Relaxed crystal structures

UO3 (P-3m1), no spin, relaxed in HSE06:
{"group": "P-3m1", "cell": {"a": 3.76, "c": 4.083}, "sites": [["U", "1a", 0, 0, 0], ["O", "1b", 0, 0, 0.5], ["O", "2d", "1/3", "2/3", 0.1118]]}

Ca3In2O6 (Pbam), relaxed in HSE06:
{"group": "Pbam", "cell": {"a": 10.969, "b": 16.663, "c": 3.208}, "sites": [["In", "4g", 0.1388, 0.541, 0], ["In", "4g", 0.148, 0.7625, 0], ["Ca", "4g", 0.1179, 0.1453, 0], ["Ca", "4h", 0.0946, 0.3597, 0.5], ["Ca", "4h", 0.1312, 0.9524, 0.5], ["O", "2a", 0, 0, 0], ["O", "2d", 0, 0.5, 0.5], ["O", "4g", 0.0518, 0.6551, 0], ["O", "4g", 0.2164, 0.4215, 0], ["O", "4h", 0.2348, 0.0731, 0.5], ["O", "4h", 0.2208, 0.2471, 0.5], ["O", "4h", 0.0426, 0.8226, 0.5]]}
